Relaxed structures from a DFT study of Sc on Ir's site at the 1/2⟨110⟩ edge dislocation in Ir (Fm-3m)

They can include metastable forms and reference structures, such as a clean host or a free molecule. Learned potentials proposed many of the starting structures, and made any amorphous part.

The defect in the dipole's cell (Ir743Sc), relaxed in PBEsol with the first 502 atoms held:
744
Lattice="42.242 0 0 0.0701 26.5451 2.3458 0 0 9.383" pbc="T T T"
Ir 2.668 1.22 0.73
Ir 16.853 1.278 0.72
Ir 5.489 1.352 0.706
Ir 8.315 1.439 0.677
Ir 11.181 1.449 0.669
Ir 14.026 1.4 0.69
Ir 28.224 7.383 0.734
Ir 30.926 7.353 0.733
Ir 33.63 7.372 0.733
Ir 36.332 7.435 0.734
Ir 25.526 7.457 0.736
Ir 39.026 7.532 0.736
Ir 22.84 7.565 0.741
Ir 41.702 7.654 0.747
Ir 36.507 0.834 0.788
Ir 39.303 0.955 0.769
Ir 42.103 1.085 0.75
Ir 20.177 7.7 0.76
Ir 2.107 7.796 0.775
Ir 17.555 7.863 0.803
Ir 4.707 7.96 0.83
Ir 7.276 8.044 0.896
Ir 9.841 8.022 0.949
Ir 12.414 8.031 0.931
Ir 14.977 8.009 0.867
Ir 6.8 3.602 1.431
Ir 9.733 3.622 1.377
Ir 12.665 3.618 1.392
Ir 37.836 3.08 1.538
Ir 40.616 3.198 1.523
Ir 1.162 3.329 1.503
Ir 18.383 3.382 1.49
Ir 3.962 3.468 1.474
Ir 15.565 3.534 1.456
Ir 26.924 9.634 1.507
Ir 29.598 9.582 1.502
Ir 32.273 9.576 1.502
Ir 34.949 9.616 1.505
Ir 24.257 9.728 1.515
Ir 37.622 9.698 1.511
Ir 40.283 9.813 1.522
Ir 0.686 9.95 1.541
Ir 21.604 9.854 1.529
Ir 37.472 16.372 1.509
Ir 40.096 16.521 1.542
Ir 35.063 2.984 1.55
Ir 18.97 10.005 1.554
Ir 3.313 10.1 1.57
Ir 5.931 10.223 1.606
Ir 13.737 10.248 1.623
Ir 16.351 10.158 1.589
Ir 8.541 10.271 1.633
Ir 11.137 10.272 1.638
Ir 0.492 16.664 1.564
Ir 3.149 16.787 1.577
Ir 5.818 16.881 1.584
Ir 8.494 16.936 1.588
Ir 11.169 16.945 1.59
Ir 13.844 16.908 1.586
Ir 8.284 5.759 2.011
Ir 11.192 5.761 1.983
Ir 14.15 5.728 2.069
Ir 17.116 5.632 2.23
Ir 5.264 5.703 2.182
Ir 30.916 5.138 2.314
Ir 25.435 5.249 2.306
Ir 28.178 5.171 2.312
Ir 33.652 5.159 2.313
Ir 36.393 5.227 2.308
Ir 39.138 5.327 2.3
Ir 22.684 5.359 2.296
Ir 41.892 5.447 2.288
Ir 19.923 5.49 2.277
Ir 2.424 5.579 2.26
Ir 33.597 11.81 2.27
Ir 36.253 11.873 2.282
Ir 38.904 11.98 2.296
Ir 41.544 12.115 2.315
Ir 1.937 12.261 2.339
Ir 38.68 18.671 2.3
Ir 41.312 18.822 2.337
Ir 40.864 25.39 2.347
Ir 1.424 25.523 2.329
Ir 4.221 25.648 2.309
Ir 7.017 25.749 2.291
Ir 15.44 25.696 2.301
Ir 9.823 25.798 2.282
Ir 12.638 25.779 2.285
Ir 17.726 12.317 2.352
Ir 4.569 12.395 2.368
Ir 15.094 12.433 2.383
Ir 7.204 12.476 2.398
Ir 9.835 12.503 2.415
Ir 12.462 12.49 2.409
Ir 1.739 18.95 2.353
Ir 4.428 19.056 2.357
Ir 7.128 19.131 2.358
Ir 15.235 19.091 2.356
Ir 9.832 19.166 2.358
Ir 12.534 19.152 2.358
Ir 38.052 25.254 2.368
Ir 6.901 1.404 3.036
Ir 12.611 1.437 3.022
Ir 9.741 1.451 3.015
Ir 37.904 0.892 3.124
Ir 40.702 1.019 3.105
Ir 1.263 1.153 3.086
Ir 4.078 1.289 3.065
Ir 15.44 1.345 3.052
Ir 26.874 7.415 3.08
Ir 29.575 7.362 3.079
Ir 32.278 7.357 3.079
Ir 34.981 7.399 3.079
Ir 24.181 7.507 3.083
Ir 37.68 7.48 3.08
Ir 21.505 7.63 3.094
Ir 40.367 7.59 3.086
Ir 0.788 7.722 3.104
Ir 18.86 7.777 3.123
Ir 3.413 7.877 3.145
Ir 37.529 14.145 3.074
Ir 40.161 14.284 3.102
Ir 0.554 14.429 3.126
Ir 3.196 14.561 3.144
Ir 16.465 14.604 3.149
Ir 0.226 21.094 3.146
Ir 2.979 21.211 3.135
Ir 5.723 21.307 3.128
Ir 13.938 21.339 3.125
Ir 8.463 21.368 3.123
Ir 11.2 21.38 3.123
Ir 16.264 7.949 3.179
Ir 5.994 8.019 3.209
Ir 13.695 8.034 3.247
Ir 5.849 14.661 3.157
Ir 8.505 14.715 3.168
Ir 11.159 14.723 3.171
Ir 13.813 14.687 3.163
Ir 39.701 20.963 3.17
Ir 8.557 8.041 3.273
Ir 11.129 8.018 3.297
Ir 8.262 3.624 3.741
Ir 11.193 3.619 3.722
Ir 19.783 3.308 3.849
Ir 2.56 3.398 3.836
Ir 5.374 3.54 3.803
Ir 16.979 3.456 3.82
Ir 14.134 3.597 3.773
Ir 28.261 9.602 3.85
Ir 30.936 9.573 3.847
Ir 33.611 9.59 3.849
Ir 33.677 2.951 3.899
Ir 36.449 3.028 3.89
Ir 39.225 3.137 3.877
Ir 42.009 3.262 3.859
Ir 25.59 9.676 3.856
Ir 36.286 9.652 3.853
Ir 22.928 9.787 3.867
Ir 38.954 9.752 3.861
Ir 20.285 9.927 3.886
Ir 41.608 9.879 3.876
Ir 2.001 10.024 3.9
Ir 17.659 10.085 3.916
Ir 4.623 10.17 3.934
Ir 38.783 16.446 3.872
Ir 41.413 16.594 3.9
Ir 1.818 16.728 3.917
Ir 4.482 16.838 3.927
Ir 7.156 16.914 3.933
Ir 9.832 16.946 3.935
Ir 12.507 16.933 3.934
Ir 15.18 16.873 3.929
Ir 40.962 23.214 3.93
Ir 1.507 23.342 3.911
Ir 4.286 23.459 3.897
Ir 7.058 23.548 3.886
Ir 15.374 23.501 3.892
Ir 9.83 23.593 3.882
Ir 12.601 23.575 3.884
Ir 15.043 10.213 3.953
Ir 7.238 10.257 3.968
Ir 9.84 10.274 3.984
Ir 12.435 10.265 3.979
Ir 38.165 23.075 3.957
Ir 9.744 5.763 4.33
Ir 6.777 5.737 4.43
Ir 12.648 5.752 4.35
Ir 15.676 5.691 4.517
Ir 24.061 5.301 4.647
Ir 37.765 5.274 4.65
Ir 21.305 5.423 4.634
Ir 40.514 5.385 4.641
Ir 1.031 5.513 4.623
Ir 3.833 5.646 4.58
Ir 18.526 5.561 4.604
Ir 34.925 11.836 4.621
Ir 37.58 11.921 4.634
Ir 37.382 18.587 4.618
Ir 5.619 25.703 4.646
Ir 14.04 25.745 4.637
Ir 8.418 25.781 4.63
Ir 11.232 25.798 4.628
Ir 29.547 5.148 4.66
Ir 32.284 5.142 4.66
Ir 26.807 5.205 4.655
Ir 35.022 5.188 4.657
Ir 40.225 12.045 4.651
Ir 0.62 12.187 4.672
Ir 19.04 12.241 4.683
Ir 3.253 12.332 4.699
Ir 5.886 12.443 4.729
Ir 16.41 12.382 4.713
Ir 13.778 12.468 4.744
Ir 39.99 18.75 4.668
Ir 0.401 18.888 4.692
Ir 3.081 19.006 4.701
Ir 5.777 19.098 4.703
Ir 13.885 19.127 4.703
Ir 8.48 19.154 4.704
Ir 11.183 19.165 4.704
Ir 36.641 25.188 4.726
Ir 39.46 25.323 4.703
Ir 42.266 25.457 4.684
Ir 2.823 25.587 4.665
Ir 16.84 25.638 4.656
Ir 8.52 12.495 4.755
Ir 11.148 12.501 4.761
Ir 42.103 1.085 5.442
Ir 2.668 1.22 5.422
Ir 16.853 1.279 5.411
Ir 5.489 1.353 5.398
Ir 8.315 1.439 5.369
Ir 11.181 1.449 5.36
Ir 14.027 1.4 5.381
Ir 28.224 7.383 5.425
Ir 30.926 7.353 5.424
Ir 33.63 7.372 5.425
Ir 36.332 7.435 5.425
Ir 25.526 7.457 5.427
Ir 39.026 7.532 5.428
Ir 22.84 7.565 5.433
Ir 41.702 7.653 5.439
Ir 36.212 14.091 5.404
Ir 38.845 14.211 5.434
Ir 36.507 0.834 5.479
Ir 39.303 0.955 5.46
Ir 20.177 7.7 5.451
Ir 2.107 7.796 5.467
Ir 17.555 7.863 5.494
Ir 4.706 7.96 5.521
Ir 41.478 14.357 5.46
Ir 1.874 14.498 5.481
Ir 4.521 14.617 5.497
Ir 7.177 14.694 5.509
Ir 9.832 14.725 5.517
Ir 12.485 14.711 5.514
Ir 15.139 14.652 5.502
Ir 38.296 20.897 5.538
Ir 41.089 21.03 5.501
Ir 1.604 21.155 5.486
Ir 4.352 21.263 5.477
Ir 7.094 21.343 5.471
Ir 15.309 21.3 5.474
Ir 9.832 21.38 5.468
Ir 12.568 21.366 5.469
Ir 7.276 8.044 5.588
Ir 9.841 8.022 5.641
Ir 12.414 8.031 5.622
Ir 14.977 8.009 5.559
Ir 15.564 3.534 6.148
Ir 6.8 3.602 6.122
Ir 9.733 3.622 6.068
Ir 12.665 3.618 6.084
Ir 35.063 2.984 6.241
Ir 37.836 3.08 6.229
Ir 40.616 3.198 6.214
Ir 1.162 3.329 6.194
Ir 18.384 3.381 6.181
Ir 3.962 3.468 6.166
Ir 26.924 9.634 6.198
Ir 29.598 9.582 6.194
Ir 32.273 9.576 6.193
Ir 34.949 9.616 6.197
Ir 24.257 9.728 6.206
Ir 37.622 9.698 6.203
Ir 40.283 9.813 6.213
Ir 0.686 9.95 6.232
Ir 21.604 9.854 6.221
Ir 18.97 10.005 6.245
Ir 37.472 16.372 6.201
Ir 40.096 16.521 6.234
Ir 2.897 23.403 6.249
Ir 5.673 23.508 6.236
Ir 13.988 23.544 6.232
Ir 8.444 23.577 6.229
Ir 11.215 23.592 6.228
Ir 3.313 10.1 6.262
Ir 5.931 10.223 6.298
Ir 13.737 10.248 6.314
Ir 16.351 10.158 6.28
Ir 8.541 10.271 6.324
Ir 11.137 10.272 6.33
Ir 0.492 16.664 6.256
Ir 3.149 16.787 6.269
Ir 5.818 16.881 6.276
Ir 8.494 16.936 6.28
Ir 11.169 16.945 6.281
Ir 13.844 16.908 6.277
Ir 39.565 23.145 6.288
Ir 0.115 23.28 6.266
Ir 8.284 5.759 6.702
Ir 11.192 5.761 6.675
Ir 14.15 5.728 6.76
Ir 17.116 5.632 6.922
Ir 5.264 5.703 6.873
Ir 30.916 5.138 7.006
Ir 25.435 5.249 6.998
Ir 28.178 5.17 7.004
Ir 33.652 5.159 7.005
Ir 36.393 5.227 7
Ir 39.138 5.327 6.992
Ir 22.684 5.359 6.987
Ir 41.892 5.447 6.98
Ir 19.923 5.49 6.968
Ir 2.424 5.579 6.952
Ir 33.597 11.81 6.962
Ir 36.253 11.873 6.973
Ir 38.904 11.98 6.988
Ir 41.544 12.115 7.006
Ir 1.936 12.261 7.031
Ir 17.726 12.317 7.043
Ir 38.68 18.671 6.992
Ir 41.312 18.822 7.029
Ir 1.739 18.95 7.044
Ir 4.428 19.056 7.048
Ir 7.128 19.131 7.049
Ir 15.235 19.091 7.048
Ir 9.832 19.166 7.05
Ir 12.534 19.152 7.049
Ir 40.864 25.39 7.039
Ir 1.424 25.523 7.02
Ir 4.221 25.648 7.001
Ir 7.017 25.749 6.983
Ir 15.441 25.696 6.992
Ir 9.823 25.798 6.973
Ir 12.638 25.779 6.977
Ir 4.569 12.395 7.059
Ir 15.094 12.433 7.075
Ir 7.204 12.476 7.089
Ir 9.835 12.503 7.106
Ir 12.462 12.49 7.101
Ir 38.052 25.254 7.06
Ir 15.44 1.345 7.743
Ir 6.901 1.405 7.728
Ir 12.611 1.437 7.714
Ir 9.741 1.451 7.706
Ir 37.904 0.892 7.816
Ir 40.702 1.019 7.797
Ir 1.264 1.153 7.778
Ir 4.078 1.289 7.756
Ir 26.874 7.415 7.772
Ir 29.575 7.362 7.77
Ir 32.278 7.357 7.77
Ir 34.981 7.399 7.771
Ir 24.181 7.507 7.775
Ir 37.68 7.48 7.772
Ir 21.505 7.63 7.786
Ir 40.367 7.59 7.777
Ir 0.788 7.722 7.796
Ir 18.86 7.777 7.815
Ir 3.413 7.877 7.837
Ir 37.529 14.145 7.766
Ir 40.161 14.284 7.794
Ir 0.554 14.429 7.817
Ir 3.196 14.561 7.835
Ir 16.465 14.604 7.841
Ir 5.849 14.661 7.849
Ir 0.226 21.094 7.838
Ir 2.979 21.211 7.827
Ir 5.723 21.307 7.819
Ir 13.938 21.339 7.817
Ir 8.463 21.368 7.815
Ir 11.2 21.38 7.814
Ir 16.264 7.949 7.87
Ir 5.994 8.019 7.9
Ir 13.695 8.034 7.938
Ir 8.505 14.715 7.86
Ir 11.159 14.723 7.863
Ir 13.813 14.687 7.855
Ir 39.701 20.963 7.862
Ir 8.558 8.041 7.964
Ir 11.129 8.018 7.988
Ir 8.262 3.625 8.433
Ir 11.194 3.619 8.413
Ir 19.783 3.308 8.541
Ir 2.56 3.398 8.527
Ir 5.374 3.54 8.494
Ir 16.979 3.456 8.511
Ir 14.134 3.597 8.465
Ir 28.261 9.602 8.542
Ir 30.935 9.573 8.539
Ir 33.611 9.59 8.54
Ir 25.59 9.676 8.547
Ir 36.286 9.652 8.545
Ir 33.677 2.951 8.591
Ir 36.449 3.028 8.582
Ir 39.225 3.137 8.568
Ir 42.009 3.262 8.551
Ir 22.928 9.787 8.558
Ir 38.954 9.752 8.553
Ir 20.285 9.927 8.577
Ir 41.608 9.879 8.567
Ir 2.001 10.024 8.591
Ir 17.659 10.085 8.608
Ir 4.623 10.17 8.625
Ir 15.043 10.213 8.644
Ir 38.783 16.446 8.564
Ir 41.413 16.594 8.592
Ir 1.818 16.728 8.609
Ir 4.482 16.838 8.619
Ir 7.156 16.914 8.624
Ir 9.832 16.946 8.627
Ir 12.507 16.933 8.625
Ir 15.18 16.873 8.62
Ir 38.165 23.075 8.649
Ir 40.962 23.214 8.622
Ir 1.507 23.342 8.603
Ir 4.286 23.459 8.588
Ir 7.058 23.548 8.577
Ir 15.374 23.501 8.583
Ir 9.83 23.593 8.574
Ir 12.601 23.575 8.575
Ir 7.238 10.257 8.659
Ir 9.84 10.274 8.675
Ir 12.435 10.265 8.671
Ir 9.744 5.764 9.022
Ir 12.648 5.752 9.041
Ir 6.776 5.737 9.122
Ir 15.676 5.691 9.209
Ir 26.807 5.205 9.347
Ir 35.022 5.188 9.348
Ir 24.061 5.301 9.339
Ir 37.765 5.274 9.342
Ir 21.305 5.423 9.326
Ir 40.515 5.385 9.332
Ir 1.031 5.513 9.315
Ir 3.833 5.646 9.271
Ir 18.526 5.561 9.295
Ir 34.925 11.836 9.313
Ir 37.58 11.921 9.326
Ir 40.225 12.045 9.342
Ir 37.382 18.586 9.31
Ir 16.84 25.638 9.348
Ir 5.619 25.703 9.337
Ir 14.04 25.745 9.329
Ir 8.418 25.781 9.322
Ir 11.232 25.798 9.319
Ir 29.547 5.148 9.351
Ir 32.284 5.142 9.352
Ir 0.62 12.187 9.363
Ir 19.04 12.241 9.374
Ir 3.253 12.332 9.39
Ir 5.886 12.443 9.421
Ir 16.41 12.382 9.404
Ir 8.52 12.495 9.446
Ir 13.777 12.468 9.436
Ir 39.99 18.75 9.36
Ir 0.401 18.888 9.384
Ir 3.081 19.006 9.393
Ir 5.777 19.098 9.395
Ir 13.885 19.127 9.395
Ir 8.48 19.154 9.395
Ir 11.183 19.165 9.395
Ir 36.641 25.188 9.417
Ir 39.46 25.323 9.395
Ir 42.266 25.457 9.375
Ir 2.823 25.587 9.356
Ir 11.148 12.501 9.452
Ir 36.212 14.091 10.096
Ir 38.845 14.211 10.126
Ir 41.478 14.357 10.152
Ir 1.874 14.498 10.172
Ir 4.521 14.617 10.188
Ir 7.177 14.694 10.201
Ir 9.832 14.725 10.209
Ir 12.485 14.711 10.206
Ir 15.139 14.652 10.194
Ir 38.296 20.897 10.23
Ir 41.089 21.03 10.192
Ir 1.604 21.155 10.178
Ir 4.352 21.263 10.168
Ir 7.094 21.343 10.162
Ir 15.309 21.3 10.166
Ir 9.832 21.38 10.16
Ir 12.568 21.366 10.161
Ir 2.897 23.403 10.941
Ir 5.673 23.508 10.928
Ir 13.988 23.544 10.924
Ir 8.444 23.577 10.92
Ir 11.215 23.592 10.92
Ir 39.565 23.145 10.979
Ir 0.115 23.28 10.957
Ir 19.673 1.134 0.742
Ir 30.902 0.725 0.811
Ir 28.087 0.755 0.798
Ir 33.716 0.756 0.805
Ir 25.293 0.855 0.78
Ir 22.49 0.986 0.759
Ir 26.749 2.997 1.548
Ir 23.97 3.107 1.533
Ir 21.185 3.234 1.514
Ir 32.245 16.249 1.452
Ir 27.047 16.303 1.474
Ir 29.646 16.265 1.452
Ir 34.854 16.272 1.474
Ir 24.427 16.391 1.51
Ir 21.808 16.566 1.547
Ir 29.521 2.937 1.554
Ir 32.292 2.932 1.555
Ir 19.17 16.709 1.567
Ir 16.512 16.827 1.579
Ir 30.95 18.503 2.124
Ir 33.523 18.471 2.175
Ir 36.091 18.518 2.24
Ir 28.363 18.558 2.153
Ir 28.288 11.822 2.271
Ir 30.942 11.795 2.265
Ir 25.635 11.896 2.284
Ir 22.988 12.013 2.301
Ir 20.354 12.162 2.323
Ir 25.785 18.49 2.285
Ir 23.233 18.726 2.303
Ir 20.591 18.866 2.34
Ir 21.045 25.436 2.34
Ir 18.24 25.575 2.321
Ir 17.921 18.993 2.353
Ir 26.693 25.135 2.383
Ir 29.586 25.106 2.436
Ir 32.412 25.083 2.42
Ir 35.24 25.14 2.399
Ir 23.851 25.3 2.366
Ir 29.633 14.027 3.023
Ir 32.26 14.02 3.023
Ir 27.003 14.07 3.046
Ir 34.893 14.053 3.044
Ir 26.69 0.792 3.14
Ir 35.114 0.789 3.144
Ir 23.891 0.918 3.116
Ir 21.08 1.061 3.099
Ir 18.265 1.206 3.078
Ir 24.367 14.169 3.078
Ir 21.739 14.328 3.108
Ir 19.107 14.477 3.131
Ir 19.422 21.141 3.144
Ir 16.676 21.255 3.131
Ir 29.489 0.728 3.152
Ir 32.316 0.737 3.16
Ir 24.919 20.827 3.205
Ir 36.882 20.834 3.233
Ir 22.175 21.008 3.16
Ir 33.901 20.769 3.4
Ir 28.171 20.781 3.507
Ir 30.983 20.755 3.455
Ir 30.947 16.25 3.795
Ir 28.351 16.269 3.804
Ir 33.549 16.251 3.806
Ir 36.163 16.313 3.836
Ir 30.904 2.926 3.9
Ir 25.362 3.049 3.885
Ir 28.134 2.963 3.897
Ir 22.579 3.169 3.87
Ir 25.74 16.308 3.856
Ir 23.121 16.485 3.878
Ir 20.491 16.639 3.904
Ir 17.844 16.772 3.92
Ir 23.744 23.111 3.946
Ir 20.941 23.26 3.922
Ir 18.15 23.392 3.906
Ir 26.56 22.909 3.958
Ir 32.432 22.905 4.049
Ir 35.35 22.942 3.997
Ir 29.576 22.927 4.07
Ir 27.101 18.495 4.546
Ir 29.662 18.516 4.482
Ir 32.242 18.485 4.489
Ir 29.615 11.803 4.611
Ir 32.269 11.797 4.612
Ir 24.31 11.949 4.638
Ir 26.961 11.852 4.623
Ir 34.807 18.48 4.552
Ir 24.53 18.622 4.628
Ir 21.67 12.086 4.656
Ir 21.915 18.791 4.678
Ir 19.26 18.932 4.694
Ir 16.58 19.046 4.701
Ir 28.108 25.084 4.739
Ir 25.286 25.202 4.709
Ir 22.449 25.363 4.699
Ir 19.642 25.505 4.676
Ir 30.995 25.089 4.786
Ir 33.828 25.099 4.755
Ir 19.675 1.133 5.434
Ir 28.319 14.043 5.377
Ir 30.947 14.017 5.365
Ir 33.576 14.029 5.377
Ir 25.684 14.113 5.408
Ir 23.053 14.249 5.44
Ir 30.897 0.719 5.501
Ir 28.091 0.756 5.494
Ir 33.717 0.758 5.5
Ir 25.29 0.855 5.472
Ir 22.488 0.989 5.453
Ir 20.424 14.404 5.466
Ir 17.787 14.546 5.487
Ir 23.542 20.93 5.522
Ir 20.795 21.075 5.494
Ir 18.051 21.2 5.481
Ir 26.453 20.797 5.63
Ir 35.393 20.797 5.662
Ir 29.639 20.772 5.813
Ir 32.442 20.753 5.792
Ir 32.248 16.246 6.141
Ir 29.654 16.252 6.144
Ir 29.52 2.937 6.245
Ir 32.291 2.932 6.245
Ir 26.749 2.999 6.238
Ir 23.972 3.107 6.223
Ir 21.183 3.237 6.205
Ir 27.049 16.288 6.171
Ir 34.855 16.271 6.165
Ir 24.43 16.402 6.21
Ir 21.808 16.564 6.239
Ir 16.761 23.45 6.244
Ir 19.17 16.711 6.259
Ir 16.513 16.827 6.271
Ir 25.15 23.023 6.306
Ir 36.762 23.005 6.32
Ir 22.338 23.19 6.285
Ir 19.544 23.328 6.259
Ir 28.01 22.873 6.354
Ir 31.03 22.923 6.425
Ir 33.896 22.912 6.372
Ir 30.956 18.506 6.824
Ir 25.814 18.538 6.937
Ir 28.386 18.483 6.855
Ir 33.527 18.466 6.867
Ir 36.093 18.518 6.931
Ir 28.289 11.822 6.961
Ir 30.942 11.796 6.956
Ir 25.634 11.895 6.975
Ir 22.987 12.013 6.991
Ir 20.354 12.164 7.015
Ir 23.232 18.713 7.006
Ir 20.595 18.866 7.035
Ir 17.923 18.993 7.045
Ir 21.046 25.435 7.032
Ir 18.241 25.574 7.012
Ir 29.527 25.065 7.104
Ir 32.422 25.09 7.122
Ir 35.236 25.137 7.087
Ir 26.702 25.153 7.062
Ir 23.87 25.283 7.051
Ir 29.634 14.028 7.717
Ir 32.261 14.019 7.715
Ir 27 14.065 7.737
Ir 34.893 14.053 7.735
Ir 29.493 0.734 7.843
Ir 32.31 0.731 7.845
Ir 26.69 0.794 7.828
Ir 35.115 0.791 7.836
Ir 23.892 0.921 7.806
Ir 21.082 1.061 7.788
Ir 18.266 1.205 7.768
Ir 24.366 14.168 7.771
Ir 21.738 14.327 7.8
Ir 19.106 14.478 7.823
Ir 19.426 21.14 7.83
Ir 16.678 21.254 7.823
Ir 36.877 20.834 7.926
Ir 24.978 20.852 7.886
Ir 22.194 21.006 7.851
Ir 28.081 20.763 8.082
Ir 33.908 20.768 8.081
Ir 30.997 20.764 8.159
Ir 28.359 16.23 8.496
Ir 25.734 16.327 8.532
Ir 30.952 16.253 8.488
Ir 33.55 16.251 8.498
Ir 36.163 16.313 8.528
Ir 30.907 2.929 8.592
Ir 25.362 3.048 8.578
Ir 28.134 2.961 8.589
Ir 22.578 3.171 8.561
Ir 23.117 16.478 8.569
Ir 20.491 16.64 8.596
Ir 17.843 16.772 8.611
Ir 23.763 23.104 8.647
Ir 20.941 23.257 8.616
Ir 18.152 23.391 8.597
Ir 26.59 22.937 8.673
Ir 29.485 22.894 8.746
Ir 35.345 22.944 8.686
Ir 32.46 22.905 8.758
Ir 27.108 18.456 9.201
Ir 29.659 18.515 9.176
Ir 32.243 18.487 9.184
Ir 34.809 18.479 9.244
Ir 29.616 11.803 9.303
Ir 32.268 11.799 9.304
Ir 26.961 11.852 9.314
Ir 24.31 11.952 9.329
Ir 21.669 12.083 9.348
Ir 24.547 18.635 9.326
Ir 21.921 18.795 9.369
Ir 19.262 18.931 9.385
Ir 16.58 19.046 9.392
Ir 28.115 25.095 9.447
Ir 25.289 25.203 9.406
Ir 22.458 25.359 9.387
Ir 19.643 25.505 9.368
Ir 30.972 25.071 9.456
Ir 33.833 25.103 9.453
Ir 28.318 14.039 10.073
Ir 30.946 14.022 10.059
Ir 33.576 14.03 10.069
Ir 25.684 14.118 10.101
Ir 23.051 14.244 10.131
Ir 20.423 14.403 10.158
Ir 17.787 14.545 10.178
Ir 23.56 20.931 10.204
Ir 20.779 21.074 10.185
Ir 18.054 21.201 10.174
Sc 26.578 20.763 10.406
Ir 35.391 20.798 10.354
Ir 29.564 20.771 10.478
Ir 32.476 20.759 10.48
Ir 16.761 23.45 10.935
Ir 25.146 23.025 10.997
Ir 36.761 23.006 11.011
Ir 22.342 23.185 10.969
Ir 19.545 23.33 10.952
Ir 28.1 22.932 11.091
Ir 30.986 22.905 11.087
Ir 33.909 22.917 11.073
